Relaxed structures: Pm-3n V3Si(100) on P63/mmc Mg(10-10)

6 cells of V3Si(100) on 8 of Mg(10-10), with [01-2] along [0001]; the film is strained by +4.5% and −3.9% in the plane and +0.2% along its normal. The learned potential PET-MAD placed the film on the substrate, for up to three pairs of terminations. DFT then relaxed up to 6 Å on each side of the interface, with the rest of the substrate held and the rest of the film rigid, and the same atoms of each slab alone.

The interface (80 Mg, 30 Si and 90 V atoms), relaxed in r2SCAN+rVV10:
200
Lattice="0 10.473 0 -12.567 -5.2365 0 0 0 38.4" pbc="T T F"
Mg -9.429 -1.312 7.213
Mg -6.288 -1.312 7.213
Mg -3.146 -1.312 7.213
Mg -9.429 3.925 7.213
Mg -6.288 3.925 7.213
Mg -3.146 3.925 7.213
Mg -0.004 3.925 7.213
Mg -0.004 9.161 7.213
Mg -11 -3.93 7.976
Mg -11 1.307 7.976
Mg -7.858 1.307 7.976
Mg -4.717 1.307 7.976
Mg -1.575 1.307 7.976
Mg -7.858 6.543 7.976
Mg -4.717 6.543 7.976
Mg -1.575 6.543 7.976
Mg -10.999 -1.31 9.903
Mg -7.857 -1.31 9.903
Mg -4.716 -1.31 9.903
Mg -10.999 3.927 9.903
Mg -7.857 3.926 9.903
Mg -4.716 3.926 9.903
Mg -1.574 3.926 9.903
Mg -1.574 9.163 9.903
Mg -9.427 -3.927 10.755
Mg -9.427 1.31 10.755
Mg -6.285 1.31 10.755
Mg -3.144 1.31 10.755
Mg -0.002 1.31 10.755
Mg -6.285 6.546 10.755
Mg -3.144 6.546 10.755
Mg -0.002 6.546 10.755
Mg -9.425 -1.309 12.609
Mg -6.284 -1.309 12.609
Mg -3.142 -1.309 12.609
Mg -9.425 3.927 12.609
Mg -6.284 3.927 12.609
Mg -3.142 3.927 12.609
Mg 0 3.927 12.609
Mg 0 9.164 12.609
Mg -10.996 -3.927 13.516
Mg -10.996 1.309 13.516
Mg -7.854 1.309 13.516
Mg -4.713 1.309 13.516
Mg -1.571 1.309 13.516
Mg -7.854 6.546 13.516
Mg -4.713 6.546 13.516
Mg -1.571 6.546 13.516
Mg -7.855 -1.322 15.333
Mg -4.72 -1.251 15.382
Mg -11.014 3.95 15.365
Mg -4.692 3.892 15.41
Mg -1.539 3.877 15.418
Mg -7.867 3.992 15.435
Mg -1.57 9.149 15.445
Mg -10.997 -1.305 15.52
Mg -6.422 1.31 16.129
Mg -3.124 6.464 16.122
Mg -6.166 6.593 16.131
Mg -9.478 -3.883 16.225
Mg -12.557 1.294 16.181
Mg -3.055 1.302 16.24
Mg -9.448 1.408 16.218
Mg -12.539 -4.022 16.45
Mg -6.228 3.834 18.041
Mg -3.307 8.859 18.044
Mg -9.093 -1.095 18.096
Mg -0.156 3.684 18.284
Mg -12.495 3.797 18.258
Mg -9.598 4.096 18.325
Mg -4.858 1.095 18.497
Mg -7.719 6.44 18.524
Mg -3.146 3.651 18.616
Mg -1.479 6.411 18.714
Mg -11.151 1.068 18.825
Mg -4.583 6.165 18.802
Mg -8.004 1.758 18.986
Mg -10.572 -3.473 19.206
Mg -1.851 0.686 19.166
Mg -6.195 -1.521 19.301
V -6.742 4.776 20.846
Si -11.358 -1.097 20.916
V -5.583 2.66 20.857
V -10.883 3.038 20.901
V -1.423 4.418 20.912
V -11.946 5.243 20.939
Si -0.963 8.51 20.925
V -3.594 8.772 20.942
V -8.733 -1.368 20.964
V -0.376 2.197 20.989
Si -2.975 2.385 21.029
Si -9.344 5.062 20.966
V -4.54 0.371 21.085
Si -7.091 0.598 21.106
V -9.677 0.796 21.069
V -2.667 6.61 21.084
V -7.771 7.044 21.131
Si -5.238 6.829 21.165
V -12.444 1.095 21.79
V -8.234 2.834 21.834
V -4.09 4.594 21.823
V -1.953 0.203 21.948
V -10.364 -3.255 21.967
V -6.166 -1.516 22.07
Si -12.444 -4.148 23.245
V -12.473 -1.488 23.215
Si -10.355 1.971 23.226
V -4.087 2.003 23.243
V -12.41 3.675 23.213
Si -6.161 3.712 23.176
V -10.399 4.604 23.24
V -8.245 5.415 23.234
Si -1.965 5.456 23.237
Si -8.279 -2.38 23.327
V -10.336 -0.672 23.254
Si -4.045 -0.663 23.307
V -8.292 0.256 23.285
V -6.093 1.081 23.307
V -1.914 2.823 23.264
V -6.239 6.34 23.332
V -4.025 7.172 23.299
V -1.983 8.107 23.255
V -10.365 -3.28 24.444
V -1.96 0.231 24.438
V -12.442 1.097 24.393
V -8.251 2.84 24.402
V -4.072 4.584 24.405
V -6.16 -1.525 24.484
V -10.896 3.018 25.547
V -8.814 -1.323 25.586
Si -11.404 -1.079 25.567
V -4.614 0.43 25.589
Si -7.213 0.674 25.59
V -9.805 0.91 25.56
V -0.425 2.166 25.561
Si -3.011 2.409 25.575
V -5.605 2.666 25.555
V -1.425 4.407 25.552
V -6.715 4.756 25.556
Si -9.311 5.014 25.569
V -11.898 5.258 25.557
V -2.516 6.517 25.562
Si -5.108 6.752 25.597
V -7.708 6.993 25.596
Si -0.917 8.505 25.566
V -3.508 8.752 25.583
V -10.35 -3.271 26.705
V -6.16 -1.525 26.705
V -1.972 0.22 26.705
V -12.444 1.093 26.705
V -8.255 2.839 26.705
V -4.066 4.584 26.705
Si -12.445 -4.142 27.855
Si -8.256 -2.396 27.855
V -12.469 -1.52 27.9
V -10.326 -0.654 27.9
Si -4.067 -0.651 27.855
V -8.28 0.225 27.9
V -6.137 1.092 27.9
Si -10.351 1.968 27.855
V -4.091 1.971 27.9
V -1.948 2.837 27.9
V -12.421 3.71 27.9
Si -6.162 3.713 27.855
V -10.375 4.589 27.9
V -8.232 5.455 27.9
Si -1.973 5.459 27.855
V -6.186 6.335 27.9
V -4.043 7.201 27.9
V -1.997 8.08 27.9
V -10.349 -3.268 29.186
V -6.16 -1.522 29.186
V -1.971 0.223 29.186
V -12.443 1.096 29.186
V -8.254 2.841 29.186
V -4.065 4.587 29.186
V -8.784 -1.351 30.142
V -4.595 0.395 30.142
V -9.821 0.921 30.138
V -0.406 2.14 30.142
V -5.632 2.667 30.138
V -10.879 3.013 30.142
V -1.443 4.412 30.138
V -6.69 4.759 30.142
V -11.915 5.285 30.138
V -2.501 6.504 30.142
V -7.726 7.03 30.138
V -3.537 8.776 30.138
Si -11.399 -1.086 30.243
Si -7.21 0.66 30.243
Si -3.021 2.405 30.243
Si -9.304 5.024 30.243
Si -5.115 6.769 30.243
Si -0.926 8.515 30.243
V -10.351 -3.267 31.288
V -6.162 -1.522 31.288
V -1.973 0.224 31.288
V -12.445 1.097 31.288
V -8.256 2.842 31.288
V -4.067 4.588 31.288

The strained slab of Pm-3n V3Si(100) alone (30 Si and 90 V atoms), relaxed in r2SCAN+rVV10:
120
Lattice="0 10.473 0 -12.567 -5.2365 0 0 0 24" pbc="T T F"
Si -11.383 -1.089 6.795
Si -7.198 0.639 6.807
Si -3.016 2.396 6.802
Si -9.291 5.011 6.802
Si -5.109 6.768 6.808
Si -0.924 8.496 6.796
V -8.748 -1.414 6.865
V -4.566 0.356 6.887
V -9.814 0.909 6.925
V -0.422 2.187 6.929
V -5.627 2.658 6.899
V -10.863 2.987 6.861
V -1.445 4.421 6.86
V -6.68 4.748 6.898
V -11.886 5.221 6.928
V -2.493 6.497 6.925
V -7.74 7.049 6.888
V -3.559 8.823 6.865
V -10.361 -3.281 7.747
V -1.945 0.215 7.747
V -6.154 -1.533 7.768
V -12.437 1.085 7.756
V -8.242 2.83 7.751
V -4.065 4.577 7.751
Si -12.437 -4.151 9.145
Si -8.249 -2.408 9.148
V -12.46 -1.507 9.109
V -10.312 -0.684 9.107
Si -4.057 -0.658 9.148
V -8.275 0.236 9.112
V -6.128 1.058 9.112
Si -10.346 1.966 9.145
V -4.087 1.983 9.112
V -1.937 2.805 9.115
V -12.414 3.678 9.11
Si -6.154 3.704 9.143
V -10.37 4.602 9.115
V -8.22 5.425 9.112
Si -1.961 5.441 9.145
V -6.18 6.35 9.112
V -4.032 7.171 9.112
V -1.995 8.092 9.107
V -10.344 -3.282 10.299
V -6.154 -1.533 10.305
V -1.963 0.216 10.299
V -12.437 1.086 10.303
V -8.247 2.829 10.303
V -4.06 4.579 10.303
V -8.801 -1.346 11.433
Si -11.389 -1.097 11.428
V -4.613 0.4 11.433
Si -7.201 0.649 11.43
V -9.79 0.897 11.432
V -0.423 2.146 11.434
Si -3.012 2.394 11.43
V -5.6 2.644 11.431
V -10.897 3.019 11.431
V -1.411 4.388 11.431
V -6.707 4.763 11.432
Si -9.296 5.013 11.43
V -11.885 5.262 11.434
V -2.518 6.51 11.432
Si -5.106 6.757 11.43
V -7.695 7.007 11.433
Si -0.918 8.504 11.428
V -3.506 8.753 11.433
V -10.342 -3.279 12.57
V -6.154 -1.534 12.57
V -1.964 0.212 12.57
V -12.437 1.084 12.57
V -8.248 2.83 12.57
V -4.059 4.575 12.57
Si -12.438 -4.151 13.72
Si -8.249 -2.405 13.72
Si -4.06 -0.66 13.72
Si -10.344 1.959 13.72
Si -6.155 3.704 13.72
Si -1.966 5.45 13.72
V -12.462 -1.529 13.765
V -10.319 -0.663 13.765
V -8.273 0.216 13.765
V -6.13 1.083 13.765
V -4.084 1.962 13.765
V -1.941 2.828 13.765
V -12.414 3.701 13.765
V -10.368 4.58 13.765
V -8.225 5.447 13.765
V -6.179 6.326 13.765
V -4.035 7.192 13.765
V -1.99 8.071 13.765
V -10.342 -3.277 15.051
V -6.153 -1.531 15.051
V -1.964 0.214 15.051
V -12.436 1.087 15.051
V -8.247 2.832 15.051
V -4.058 4.578 15.051
V -8.777 -1.36 16.007
V -4.588 0.386 16.007
V -9.814 0.912 16.003
V -0.399 2.131 16.007
V -5.625 2.658 16.003
V -10.872 3.004 16.007
V -1.436 4.403 16.003
V -6.683 4.75 16.007
V -11.908 5.276 16.003
V -2.494 6.495 16.007
V -7.719 7.022 16.003
V -3.53 8.767 16.003
Si -11.392 -1.095 16.108
Si -7.203 0.651 16.108
Si -3.014 2.397 16.108
Si -9.297 5.015 16.108
Si -5.108 6.76 16.108
Si -0.919 8.506 16.108
V -10.344 -3.276 17.154
V -6.155 -1.531 17.154
V -1.966 0.215 17.154
V -12.438 1.088 17.154
V -8.249 2.833 17.154
V -4.06 4.579 17.154

The interface (80 Mg, 30 Si and 90 V atoms), relaxed in r2SCAN+rVV10:
200
Lattice="0 10.473 0 -12.567 -5.2365 0 0 0 38.4" pbc="T T F"
Mg -9.429 -1.312 7.483
Mg -6.288 -1.312 7.483
Mg -3.146 -1.312 7.483
Mg -9.429 3.925 7.483
Mg -6.288 3.925 7.483
Mg -3.146 3.925 7.483
Mg -0.004 3.925 7.483
Mg -0.004 9.161 7.483
Mg -11 -3.93 8.247
Mg -11 1.307 8.247
Mg -7.858 1.307 8.247
Mg -4.717 1.307 8.247
Mg -1.575 1.307 8.247
Mg -7.858 6.543 8.247
Mg -4.717 6.543 8.247
Mg -1.575 6.543 8.247
Mg -10.999 -1.31 10.174
Mg -7.857 -1.31 10.174
Mg -4.716 -1.31 10.174
Mg -10.999 3.927 10.174
Mg -7.857 3.926 10.174
Mg -4.716 3.926 10.174
Mg -1.574 3.926 10.174
Mg -1.574 9.163 10.174
Mg -9.427 -3.927 11.025
Mg -9.427 1.31 11.025
Mg -6.285 1.31 11.025
Mg -3.144 1.31 11.025
Mg -0.002 1.31 11.025
Mg -6.285 6.546 11.025
Mg -3.144 6.546 11.025
Mg -0.002 6.546 11.025
Mg -9.425 -1.309 12.879
Mg -6.284 -1.309 12.879
Mg -3.142 -1.309 12.879
Mg -9.425 3.927 12.879
Mg -6.284 3.927 12.879
Mg -3.142 3.927 12.879
Mg 0 3.927 12.879
Mg 0 9.164 12.879
Mg -10.996 -3.927 13.786
Mg -10.996 1.309 13.786
Mg -7.854 1.309 13.786
Mg -4.713 1.309 13.786
Mg -1.571 1.309 13.786
Mg -7.854 6.546 13.786
Mg -4.713 6.546 13.786
Mg -1.571 6.546 13.786
Mg -1.452 9.138 15.305
Mg -1.668 3.94 15.468
Mg -10.984 -1.287 15.581
Mg -7.874 -1.332 15.632
Mg -4.655 -1.312 15.798
Mg -10.877 3.893 15.781
Mg -4.789 4.014 15.829
Mg -7.81 3.93 15.923
Mg -9.561 -3.886 16.538
Mg -6.226 1.186 16.463
Mg -0.144 1.197 16.464
Mg -12.509 1.465 16.481
Mg -3.086 6.508 16.496
Mg -3.202 1.493 16.572
Mg -6.367 6.73 16.744
Mg -9.227 1.107 16.963
Mg -2.371 9.285 17.841
Mg -0.173 4.077 17.876
Mg -7.071 -1.254 18.748
Mg -9.322 3.587 18.719
Mg -2.933 4.314 18.877
Mg -9.937 -1.24 19.014
Mg -12.344 4.029 18.951
Mg -5.785 4.901 18.964
Mg -11.49 -3.55 19.097
Mg -4.533 0.198 19.114
Mg -6.725 2.245 19.143
Mg -4.235 7.464 19.126
Mg -1.402 6.741 19.163
Mg -11.147 1.287 19.31
Mg -1.788 1.57 19.3
Mg -8.538 6.47 19.254
V -8.567 0.822 20.583
V -0.117 4.195 20.567
V -2.333 9.177 20.639
V -4.34 2.677 20.691
V -10.492 5.026 20.804
V -6.374 7.104 20.756
V -8.416 -1.722 21.642
V -4.359 5.252 21.612
V -6.386 -0.884 21.714
V -8.521 3.442 21.685
V -10.598 -2.684 21.773
Si -10.623 -0.028 21.772
Si -6.422 1.746 21.84
V -0.09 1.772 21.793
V -10.575 2.649 21.795
Si -2.223 3.502 21.801
V -6.35 4.386 21.782
V -2.184 6.136 21.833
V -0.191 6.984 21.792
V -4.275 0.079 21.936
Si -8.462 6.107 21.902
Si -4.25 7.908 21.868
Si -0.123 9.614 21.865
V -2.215 0.848 21.968
V -8.526 0.87 22.858
V -4.304 2.64 22.914
V -0.139 4.393 22.874
V -6.367 6.997 22.941
V -2.177 8.709 22.941
V -10.593 5.271 22.969
V -9.028 -3.281 24.13
Si -11.638 -3.019 24.105
V -4.85 -1.535 24.14
Si -7.449 -1.292 24.059
V -10.045 -1.048 24.097
V -0.65 0.2 24.149
V -5.866 0.704 24.128
V -11.123 1.051 24.093
V -1.655 2.453 24.126
V -6.935 2.816 24.115
Si -9.525 3.047 24.09
V -12.133 3.299 24.137
V -2.747 4.57 24.109
Si -5.339 4.819 24.082
V -7.935 5.049 24.149
Si -1.151 6.546 24.13
V -3.749 6.812 24.128
Si -3.249 0.438 24.191
V -8.482 0.873 25.222
V -4.322 2.653 25.234
V -0.113 4.375 25.242
V -10.568 5.227 25.239
V -6.402 7 25.228
V -2.202 8.728 25.261
V -8.512 -1.722 26.448
V -4.324 0.023 26.448
V -0.135 1.769 26.448
V -10.607 2.642 26.448
V -6.418 4.387 26.448
V -2.229 6.133 26.448
V -10.565 -2.619 26.451
V -6.376 -0.873 26.451
Si -10.585 0.011 26.45
V -2.187 0.872 26.451
Si -6.396 1.757 26.45
V -8.47 3.491 26.451
Si -2.207 3.502 26.45
V -4.281 5.236 26.451
Si -8.49 6.121 26.45
V -0.092 6.982 26.451
Si -4.301 7.866 26.45
Si -0.112 9.612 26.45
V -8.491 0.885 27.67
V -4.301 2.631 27.67
V -0.112 4.376 27.67
V -10.585 5.249 27.67
V -6.396 6.995 27.67
V -2.207 8.74 27.67
V -9.022 -3.289 28.725
V -4.833 -1.544 28.725
V -10.053 -1.055 28.726
V -0.644 0.202 28.725
V -5.864 0.69 28.726
V -11.117 1.075 28.725
V -1.675 2.436 28.726
V -6.928 2.82 28.725
V -12.148 3.309 28.726
V -2.739 4.566 28.725
V -7.959 5.054 28.726
V -3.77 6.8 28.726
Si -11.633 -3.044 28.782
Si -7.444 -1.299 28.782
Si -3.255 0.447 28.782
Si -9.539 3.065 28.782
Si -5.35 4.811 28.782
Si -1.161 6.556 28.782
V -8.491 0.884 30.009
V -4.302 2.63 30.009
V -0.113 4.375 30.009
V -10.585 5.248 30.009
V -6.396 6.993 30.009
V -2.207 8.739 30.009
V -10.426 -2.623 30.983
V -8.652 -1.723 30.981
V -6.237 -0.877 30.983
Si -10.584 0.012 31.028
V -4.463 0.023 30.981
V -2.048 0.868 30.983
V -12.521 1.741 30.983
Si -6.395 1.757 31.028
V -0.274 1.768 30.981
V -10.747 2.641 30.981
V -8.332 3.487 30.983
Si -2.206 3.503 31.028
V -6.558 4.387 30.981
V -4.143 5.232 30.983
Si -8.489 6.121 31.028
V -2.369 6.132 30.981
Si -4.3 7.867 31.028
Si -0.111 9.612 31.028

The strained slab of Pm-3n V3Si(100) alone (30 Si and 90 V atoms), relaxed in r2SCAN+rVV10:
120
Lattice="0 10.473 0 -12.567 -5.2365 0 0 0 24" pbc="T T F"
V -8.5 0.914 6.817
V -4.295 2.622 6.816
V -0.11 4.378 6.816
V -10.579 5.242 6.817
V -6.395 6.998 6.816
V -2.215 8.764 6.817
Si -10.585 0.017 7.928
Si -6.396 1.763 7.927
Si -2.203 3.505 7.927
Si -8.487 6.124 7.927
Si -4.301 7.871 7.928
Si -0.113 9.618 7.927
V -10.611 -2.629 7.965
V -8.459 -1.704 7.969
V -6.428 -0.882 7.968
V -4.274 0.043 7.966
V -2.235 0.861 7.966
V -0.079 1.788 7.966
V -10.558 2.662 7.966
V -8.518 3.478 7.966
V -6.362 4.407 7.966
V -4.326 5.224 7.965
V -2.176 6.15 7.969
V -0.145 6.973 7.968
V -8.491 0.89 9.004
V -4.3 2.635 9.001
V -0.11 4.379 9.004
V -10.584 5.254 9.001
V -6.394 6.997 9.004
V -2.207 8.744 9.003
V -9.032 -3.281 10.243
V -4.845 -1.535 10.245
V -10.04 -1.05 10.244
V -0.656 0.212 10.243
V -5.851 0.695 10.243
V -11.128 1.084 10.244
V -1.66 2.439 10.244
V -6.94 2.83 10.243
V -12.134 3.314 10.243
V -2.749 4.574 10.243
V -7.943 5.058 10.244
V -3.756 6.805 10.245
Si -11.63 -3.038 10.258
Si -7.442 -1.293 10.26
Si -3.254 0.453 10.258
Si -9.537 3.072 10.258
Si -5.346 4.817 10.258
Si -1.158 6.562 10.259
V -8.489 0.891 11.386
V -4.3 2.635 11.386
V -0.111 4.379 11.386
V -10.584 5.254 11.386
V -6.394 6.997 11.386
V -2.206 8.746 11.386
V -10.563 -2.614 12.577
V -8.511 -1.718 12.574
V -6.374 -0.869 12.577
Si -10.583 0.016 12.576
V -4.322 0.028 12.574
V -2.185 0.877 12.577
Si -6.394 1.761 12.576
V -0.133 1.773 12.574
V -10.606 2.646 12.574
V -8.469 3.495 12.577
Si -2.205 3.507 12.576
V -6.417 4.392 12.574
V -4.28 5.241 12.577
Si -8.489 6.125 12.576
V -2.228 6.137 12.574
V -0.091 6.986 12.577
Si -4.3 7.871 12.576
Si -0.111 9.616 12.576
V -8.489 0.89 13.796
V -4.3 2.635 13.796
V -0.111 4.381 13.796
V -10.584 5.254 13.796
V -6.395 6.999 13.796
V -2.205 8.745 13.796
V -9.021 -3.285 14.85
Si -11.632 -3.039 14.908
V -4.832 -1.539 14.85
Si -7.443 -1.294 14.908
V -10.052 -1.051 14.851
V -0.643 0.206 14.85
Si -3.254 0.451 14.908
V -5.863 0.695 14.851
V -11.116 1.079 14.85
V -1.674 2.44 14.851
V -6.926 2.825 14.85
Si -9.538 3.07 14.908
V -12.146 3.313 14.851
V -2.737 4.57 14.85
Si -5.348 4.815 14.908
V -7.957 5.059 14.851
Si -1.159 6.561 14.908
V -3.768 6.804 14.851
V -8.489 0.889 16.135
V -4.3 2.634 16.135
V -0.111 4.38 16.135
V -10.584 5.253 16.135
V -6.395 6.998 16.135
V -2.206 8.743 16.135
V -10.425 -2.618 17.109
V -8.651 -1.718 17.107
V -6.236 -0.873 17.109
V -4.462 0.028 17.107
V -2.047 0.873 17.109
V -12.519 1.746 17.109
V -0.273 1.773 17.107
V -10.745 2.646 17.107
V -8.33 3.491 17.109
V -6.556 4.391 17.107
V -4.141 5.237 17.109
V -2.367 6.137 17.107
Si -10.582 0.017 17.153
Si -6.394 1.762 17.153
Si -2.204 3.508 17.153
Si -8.488 6.126 17.153
Si -4.299 7.871 17.153
Si -0.11 9.617 17.153
